Relaxed surfaces of TaV2C (Cmcm)

Miller indices refer to the conventional cell with roughly a = 3.1 Å, b = 8.9 Å, c = 7.0 Å. A slab's termination, or an adsorbate's site, needn't be the most stable one. Unless it was free, the lattice is the bulk crystal's, which may come from another functional.

A (131) slab (12 C, 12 Ta and 24 V atoms), relaxed in r2SCAN:
48
Lattice="6.3895 0 0 2.2231 7.2536 0 0 0 26.754" pbc="T T F"
V 4.321 7.023 7.597
Ta 4.438 0.986 8.207
V 2.102 2.37 8.289
V 6.212 3.162 8.381
C 1.578 4.432 8.43
C 0.589 0.933 8.467
Ta 3.843 4.461 8.617
V 6.205 5.612 9.031
V 2.077 6.381 9.284
Ta 2.221 0.324 10.101
C 4.636 0.246 10.35
V 6.275 1.695 10.289
C 5.671 3.898 10.304
V 4.001 2.483 10.372
Ta 1.654 3.819 10.616
V 3.999 5.033 11.158
V 6.259 5.745 11.495
Ta 2.208 6.948 12.096
V 4.053 1.052 12.307
C 3.425 3.265 12.331
V 1.792 1.833 12.428
C 4.645 6.867 12.414
Ta 5.834 3.203 12.623
V 1.787 4.401 13.224
V 4.043 5.113 13.531
Ta 6.385 6.311 14.131
V 1.815 0.427 14.326
C 1.185 2.647 14.34
V 5.943 1.208 14.447
C 2.405 6.249 14.423
Ta 3.622 2.566 14.658
V 5.961 3.769 15.259
V 1.83 4.481 15.596
Ta 4.176 5.695 16.138
C 5.36 2.014 16.405
C 6.548 5.616 16.45
V 8.218 7.031 16.382
V 3.721 0.565 16.465
Ta 1.386 1.937 16.653
V 3.753 3.133 17.47
V 6.014 3.902 17.723
Ta 1.987 5.053 18.137
C 3.017 1.327 18.287
C 4.252 5.082 18.324
V 6.008 6.352 18.373
Ta 5.559 1.274 18.547
V 3.727 7.143 18.465
V 1.509 2.491 19.157

A (112) slab (10 C, 10 Ta and 20 V atoms), relaxed in r2SCAN:
40
Lattice="4.6783 0 0 2.0242 9.0481 0 0 0 25.0109" pbc="T T F"
V 2.69 1.759 7.519
C 3.895 8.955 7.684
V 3.837 6.886 7.923
Ta 4.306 4.016 8.053
V 1.836 5.657 8.174
Ta 6.101 8.412 8.182
C 2.062 3.528 8.581
V 0.746 1.686 8.686
C 2.669 7.107 9.738
V 3.904 8.88 9.734
Ta 3.251 2.189 10.176
V 2.868 4.984 10.16
V 5.481 3.766 10.342
Ta 5.07 6.55 10.359
C 1.011 1.659 10.848
V 6.488 8.906 10.89
V 2.867 7.032 11.905
C 1.662 5.223 11.96
Ta 2.279 0.341 12.434
V 1.852 3.11 12.408
V 4.469 1.919 12.603
Ta 4.041 4.687 12.576
V 5.478 7.045 13.106
C 2.004 8.854 13.051
V 1.856 5.171 14.121
C 5.309 3.37 14.163
V 0.84 1.263 14.669
Ta 3.275 7.527 14.652
Ta 3.069 2.84 14.835
V 3.452 0.045 14.851
V 4.441 5.197 15.277
C 5.676 6.97 15.273
V 0.896 3.342 16.324
C 4.258 1.501 16.43
Ta 2.243 5.665 16.829
V 6.509 8.42 16.837
Ta 2.015 1.013 16.958
V 4.508 7.191 17.088
C 4.449 5.122 17.327
V 3.63 3.27 17.492

A (010) slab (6 C, 6 Ta and 12 V atoms), relaxed in r2SCAN:
24
Lattice="3.0773 0 0 0 6.9345 0 0 0 28.0176" pbc="T T F"
C 0 5.201 7.842
V 1.539 3.873 8.117
V 1.539 6.529 8.117
Ta 0 1.734 9.252
Ta 0 5.201 10.05
V 1.539 0.403 10.948
V 1.539 3.064 10.948
C 0 1.734 11.756
C 1.539 5.201 11.895
V 0 3.849 12.627
V 0 6.553 12.627
Ta 1.539 1.734 13.627
Ta 1.539 5.201 14.391
V 0 0.382 15.391
V 0 3.086 15.391
C 1.539 1.734 16.123
C 0 5.201 16.262
V 1.539 3.87 17.07
V 1.539 6.531 17.07
Ta 0 1.734 17.967
Ta 0 5.201 18.766
V 1.539 0.406 19.9
V 1.539 3.062 19.9
C 0 1.734 20.176

A (130) slab (10 C, 10 Ta and 20 V atoms), relaxed in r2SCAN:
40
Lattice="6.3895 0 0 0 6.9345 0 0 0 24.5736" pbc="T T F"
C 1.571 5.201 7.617
Ta 3.835 5.201 7.86
V 6.184 3.938 7.971
V 6.184 6.463 7.971
V 2.081 0.331 8.077
V 2.081 3.137 8.077
Ta 4.402 1.734 8.402
C 0.571 1.734 8.651
C 5.665 5.201 9.611
Ta 1.664 5.201 9.917
V 3.999 3.865 10.087
V 3.999 6.537 10.087
V 6.266 0.388 10.198
V 6.266 3.079 10.198
Ta 2.21 1.734 10.443
C 4.626 1.734 10.719
C 3.419 5.201 11.709
Ta 5.835 5.201 12.024
V 1.787 3.856 12.24
V 1.787 6.545 12.24
V 4.043 0.389 12.334
V 4.043 3.078 12.334
Ta 6.385 1.734 12.55
C 2.41 1.734 12.864
C 1.204 5.201 13.854
Ta 3.62 5.201 14.131
V 5.954 3.856 14.376
V 5.954 6.546 14.376
V 1.83 0.397 14.486
V 1.83 3.07 14.486
Ta 4.166 1.734 14.657
C 0.165 1.734 14.962
C 5.259 5.201 15.923
Ta 1.428 5.201 16.172
V 3.749 3.798 16.497
V 3.749 6.604 16.497
V 6.036 0.471 16.603
V 6.036 2.996 16.603
Ta 1.995 1.734 16.714
C 4.259 1.734 16.957

A (132) slab (12 C, 12 Ta and 24 V atoms), relaxed in r2SCAN:
48
Lattice="6.3895 0 0 -1.9433 8.1362 0 0 0 25.3025" pbc="T T F"
Ta 0.487 1.189 7.652
C 2.775 1.277 7.947
V 4.162 6.698 7.938
V 4.298 2.604 7.96
V 2.019 3.338 8.333
V 0.137 7.386 8.328
C 3.789 4.647 8.613
Ta -0.332 4.541 8.843
Ta 4.459 0.242 9.257
C 0.486 0.047 9.558
V 2.056 5.587 9.569
V 2.108 1.479 9.905
V -0.156 2.207 10.078
V 4.307 6.206 10.149
C 1.496 3.621 10.374
Ta 3.884 3.463 10.614
Ta 0.278 7.223 11.058
C 2.688 7.087 11.314
V -0.151 4.492 11.476
V 6.268 0.361 11.596
V 4.015 1.098 11.914
V 2.092 5.104 11.98
C 5.639 2.515 12.165
Ta 1.672 2.378 12.451
Ta 4.438 6.104 12.852
C 0.471 5.966 13.138
V 4.018 3.378 13.322
V 2.095 7.383 13.389
V -0.159 8.12 13.707
V -0.129 3.99 13.827
C 3.422 1.395 13.989
Ta 5.831 1.259 14.244
Ta 2.226 5.019 14.688
C 4.614 4.861 14.929
V 1.803 2.276 15.153
V -0.124 6.274 15.224
V 4.002 7.003 15.397
C 1.177 0.299 15.745
V 4.054 2.895 15.734
Ta 3.594 0.104 16.046
Ta 0.052 3.941 16.46
C 2.32 3.835 16.69
V 5.972 1.096 16.975
V 4.09 5.144 16.969
V 1.811 5.878 17.343
V 1.948 1.784 17.364
C 3.334 7.205 17.355
Ta -0.766 7.293 17.651

A (023) slab (12 C, 12 Ta and 24 V atoms), relaxed in r2SCAN:
48
Lattice="3.0773 0 0 1.5386 14.9585 0 0 0 26.2279" pbc="T T F"
V 3.077 10.167 7.713
Ta 3.077 7.556 7.782
C 1.539 14.499 7.772
V 3.077 3.398 7.88
V 1.539 5.205 8.034
V 3.077 13.168 8.137
Ta 1.539 1.043 8.277
C 1.539 9.137 8.718
C 1.539 3.452 9.427
Ta 1.539 11.309 9.736
V 1.539 14.18 9.797
V 1.539 7.301 10.046
V 3.077 2.126 10.241
V 3.077 9.132 10.18
Ta 3.077 5.083 10.32
C 3.077 12.915 10.603
C 3.077 7.338 11.584
Ta 1.539 0.254 11.731
V 1.539 3.198 11.721
V 3.077 11.176 12.092
V 1.539 13.008 12.151
V 1.539 6.031 12.37
Ta 1.539 8.993 12.504
C 3.077 1.922 12.59
C 1.539 11.222 13.638
Ta 3.077 4.151 13.724
V 3.077 7.113 13.858
V 3.077 0.136 14.077
V 1.539 1.967 14.136
V 3.077 9.945 14.507
Ta 3.077 12.889 14.497
C 1.539 5.805 14.644
C 1.539 0.229 15.625
Ta 1.539 8.06 15.907
V 1.539 4.012 16.048
V 1.539 11.017 15.987
V 3.077 5.843 16.182
V 1.539 13.922 16.431
Ta 3.077 1.835 16.491
C 3.077 9.692 16.8
C 3.077 4.007 17.51
Ta 3.077 12.101 17.951
V 3.077 14.935 18.091
V 3.077 7.938 18.194
V 1.539 9.745 18.347
Ta 1.539 5.587 18.446
V 1.539 2.977 18.515
C 1.539 13.603 18.455

A (133) slab (14 C, 14 Ta and 28 V atoms), relaxed in r2SCAN:
56
Lattice="6.3895 0 0 0.2798 9.4252 0 0 0 25.4205" pbc="T T F"
V 4.121 0.115 7.584
V 6.045 3.417 7.799
Ta 0.45 6.063 7.998
C 5.72 1.372 8.158
Ta 1.536 1.111 8.302
V 2.056 3.956 8.307
C 2.699 5.95 8.295
V 4.279 7.285 8.517
V 2.059 7.938 9.021
V 3.942 1.977 9.175
Ta 4.435 4.776 9.406
C 3.701 9.303 9.525
C 0.46 4.54 9.65
Ta 6.045 9.111 9.669
V 6.235 2.5 9.892
V 2.098 5.853 10.275
V 6.242 6.536 10.584
V 1.786 0.519 10.81
Ta 2.22 3.281 10.955
C 1.486 7.872 11.137
C 4.623 3.109 11.171
Ta 3.909 7.689 11.321
V 4.032 1.015 11.429
V 6.264 4.437 11.718
V 4.021 5.11 12.163
V 6.241 8.514 12.397
Ta 6.373 1.841 12.495
C 2.414 1.646 12.743
C 5.639 6.454 12.677
Ta 1.68 6.259 12.926
V 2.092 9.012 13.023
V 4.032 2.991 13.257
V 1.789 3.663 13.702
V 4.021 7.086 13.992
Ta 4.144 0.412 14.1
C 3.43 4.991 14.25
C 0.177 0.228 14.284
Ta 5.833 4.819 14.465
V 6.267 7.581 14.611
V 1.811 1.565 14.836
V 5.955 2.248 15.145
V 1.818 5.6 15.528
C 1.203 3.56 15.77
Ta 2.288 8.415 15.751
C 4.632 8.223 15.896
Ta 3.618 3.325 16.014
V 4.111 6.124 16.245
V 5.994 0.163 16.399
V 3.774 0.816 16.904
C 5.354 2.15 17.126
V 5.997 4.145 17.114
Ta 6.517 6.989 17.119
C 2.333 6.728 17.262
Ta 1.214 2.037 17.423
V 2.008 4.683 17.621
V 3.932 7.986 17.837

A (113) slab (12 C, 12 Ta and 24 V atoms), relaxed in r2SCAN:
48
Lattice="4.6783 0 0 -1.642 11.1398 0 0 0 25.0088" pbc="T T F"
Ta 3.189 1.003 7.65
V 2.949 9.834 7.742
V 0.749 2.556 8.026
V 2.814 3.804 7.997
C 1.061 0.449 8.072
C 2.849 5.874 8.164
V -0.811 7.713 8.323
Ta 0.423 5.253 8.551
Ta 0.579 9.938 9.246
V 1.806 7.469 9.399
V 4.447 0.279 9.78
V 1.84 1.523 9.844
C 1.653 3.677 9.819
C 3.013 9.256 9.765
V 2.9 5.418 10.158
Ta 4.046 3.011 10.328
Ta -0.375 7.667 11.031
V 0.805 5.232 11.276
C 0.639 1.39 11.631
C 2.017 7.006 11.57
V 1.82 9.153 11.561
V -0.804 10.357 11.63
V 1.85 3.179 11.923
Ta 3.018 0.732 12.134
Ta 3.302 5.395 12.874
V -0.208 2.948 13.086
C 1.003 4.737 13.378
V 0.804 6.909 13.379
V 2.859 8.114 13.448
C 2.661 10.261 13.439
V 0.837 0.895 13.733
Ta 0.375 9.599 13.978
Ta 2.274 3.116 14.681
V 3.421 0.709 14.851
C -0.011 2.45 15.19
V -0.198 4.604 15.164
V 1.873 5.848 15.229
C 1.665 8.011 15.243
V 2.872 9.798 15.609
Ta -0.579 7.329 15.763
Ta 1.22 0.873 16.458
V 0.811 9.554 16.686
C 3.471 0.253 16.845
C 0.581 5.678 16.937
V 3.506 2.323 17.012
V 0.893 3.571 16.983
V 1.73 7.432 17.267
Ta 3.131 5.123 17.359

A (100) slab (14 C, 14 Ta and 28 V atoms), relaxed in r2SCAN:
56
Lattice="6.9345 0 0 0 8.8361 0 0 0 24.1319" pbc="T T F"
V 3.679 2.835 7.422
V 6.723 2.835 7.422
V 0.212 6.001 7.422
V 3.256 6.001 7.422
Ta 5.201 0.318 7.614
C 1.734 2.11 7.618
C 5.201 6.726 7.618
Ta 1.734 8.518 7.614
C 5.201 2.253 8.907
Ta 1.734 4.062 8.876
Ta 5.201 4.774 8.876
C 1.734 6.583 8.907
V 0.391 1.371 9.049
V 3.076 1.371 9.049
V 3.858 7.465 9.049
V 6.543 7.465 9.049
V 3.866 3.059 10.497
V 6.536 3.059 10.497
V 0.399 5.777 10.497
V 3.069 5.777 10.497
Ta 5.201 0.433 10.574
C 1.734 2.136 10.561
C 5.201 6.7 10.561
Ta 1.734 8.403 10.574
V 0.393 1.409 12.066
V 3.074 1.409 12.066
C 5.201 2.308 12.066
Ta 1.734 4.038 12.066
Ta 5.201 4.798 12.066
C 1.734 6.528 12.066
V 3.86 7.428 12.066
V 6.542 7.428 12.066
Ta 5.201 0.433 13.558
C 1.734 2.136 13.571
V 3.866 3.059 13.635
V 6.536 3.059 13.635
V 0.399 5.777 13.635
V 3.069 5.777 13.635
C 5.201 6.7 13.571
Ta 1.734 8.403 13.558
V 0.391 1.371 15.083
V 3.076 1.371 15.083
V 3.858 7.465 15.083
V 6.543 7.465 15.083
C 5.201 2.253 15.224
C 1.734 6.583 15.224
Ta 1.734 4.062 15.256
Ta 5.201 4.774 15.256
Ta 5.201 0.318 16.518
C 1.734 2.11 16.514
C 5.201 6.726 16.514
Ta 1.734 8.518 16.518
V 3.679 2.835 16.71
V 6.723 2.835 16.71
V 0.212 6.001 16.71
V 3.256 6.001 16.71

A (043) slab (14 C, 14 Ta and 28 V atoms), relaxed in r2SCAN:
56
Lattice="3.0773 0 0 1.5386 19.1838 0 0 0 25.8426" pbc="T T F"
Ta 3.077 2.018 7.625
V 1.539 4.198 7.84
V 3.077 10.401 8.025
C 1.539 11.791 8.013
V 3.077 18.955 8.177
V 3.077 5.894 8.419
C 1.539 17.763 8.84
Ta 1.539 8.14 8.928
Ta 3.077 13.069 8.927
C 3.077 3.856 9.346
V 1.539 15.456 9.274
V 1.539 2.351 9.698
V 1.539 10.867 9.85
V 3.077 17.115 10.039
C 3.077 9.39 10.165
Ta 3.077 0.183 10.452
Ta 1.539 5.128 10.643
C 3.077 14.968 10.762
V 3.077 7.29 11.04
V 1.539 13.472 11.148
V 3.077 2.934 11.448
V 1.539 9.007 11.68
C 1.539 1.445 11.822
Ta 3.077 11.238 11.996
Ta 1.539 16.234 12.171
C 1.539 6.846 12.532
V 3.077 18.445 12.568
V 3.077 5.368 12.935
V 3.077 14.038 12.908
V 3.077 0.961 13.275
C 1.539 12.56 13.311
Ta 1.539 3.172 13.672
Ta 3.077 8.168 13.847
C 1.539 17.961 14.021
V 1.539 10.399 14.163
V 3.077 16.472 14.395
V 1.539 5.934 14.694
V 3.077 12.116 14.803
C 3.077 4.438 15.081
Ta 1.539 14.278 15.2
Ta 1.539 0.039 15.39
C 3.077 10.016 15.677
V 3.077 2.291 15.804
V 1.539 8.539 15.993
V 1.539 17.055 16.145
C 3.077 15.55 16.496
V 1.539 3.95 16.568
Ta 3.077 6.337 16.915
Ta 1.539 11.266 16.914
C 1.539 1.643 17.002
V 3.077 13.512 17.423
V 3.077 0.451 17.666
C 1.539 7.615 17.83
V 3.077 9.005 17.817
V 1.539 15.208 18.002
Ta 3.077 17.388 18.218

A (153) slab (18 C, 18 Ta and 36 V atoms), relaxed in r2SCAN:
72
Lattice="8.365 0 0 0.9183 8.8239 0 0 0 26.2968" pbc="T T F"
C 7.179 5.509 7.857
V 5.682 6.973 7.929
V 1.024 5.956 8.048
V 8.175 3.834 8.13
Ta 6.218 1.746 8.197
V 3.797 3.065 8.212
Ta 2.878 7.994 8.179
C 1.93 4.029 8.715
C 6.622 8.373 8.972
V 3.948 0.744 9.112
V 8.861 8.697 9.233
Ta 5.807 4.519 9.278
V 3.234 5.695 9.335
Ta 1.336 1.897 9.389
V 7.662 6.64 9.48
C 1.464 6.816 9.937
C 5.104 2.333 10.038
V 3.333 3.51 10.399
V 7.361 2.564 10.524
Ta 0.772 4.615 10.634
Ta 5.267 7.291 10.556
V 6.134 0.52 10.741
V 2.715 8.416 10.693
C 8.364 0.74 11.195
C 4.562 5.086 11.267
V 2.778 6.243 11.695
Ta 3.78 1.217 11.83
V 6.796 5.305 11.816
V 5.556 3.259 11.931
Ta 8.597 7.354 11.948
V 1.225 2.334 12.019
C 7.798 3.484 12.457
C 3.994 7.83 12.561
V 1.292 0.161 12.987
Ta 3.213 3.962 13.066
V 6.242 8.048 13.093
Ta 7.101 1.272 13.23
V 4.991 6.01 13.203
V 0.658 5.073 13.31
C 7.239 6.228 13.735
C 2.517 1.75 13.839
V 0.725 2.9 14.278
Ta 2.636 6.704 14.349
V 4.759 1.975 14.365
Ta 6.535 4.018 14.467
V 4.437 8.753 14.48
V 8.455 7.815 14.602
C 5.753 0.149 15.03
C 1.951 4.494 15.102
V 4.181 4.715 15.555
V 8.518 5.642 15.604
Ta 1.178 0.62 15.662
Ta 5.966 6.767 15.741
V 2.954 2.671 15.773
V 6.981 1.724 15.898
C 5.211 2.902 16.259
C 1.404 7.242 16.36
V 3.571 7.418 16.816
Ta 0.614 3.337 16.908
Ta 4.508 0.715 17.019
V 7.999 8.364 16.962
V 2.372 5.361 17.064
V 6.367 4.49 17.185
C 4.611 5.685 17.325
C 8.385 1.205 17.582
V 6.517 2.169 18.085
Ta 4.097 3.488 18.1
Ta 8.355 6.064 18.118
V 2.14 1.4 18.167
V 1.844 8.102 18.249
V 5.551 7.086 18.368
C 4.054 8.55 18.44
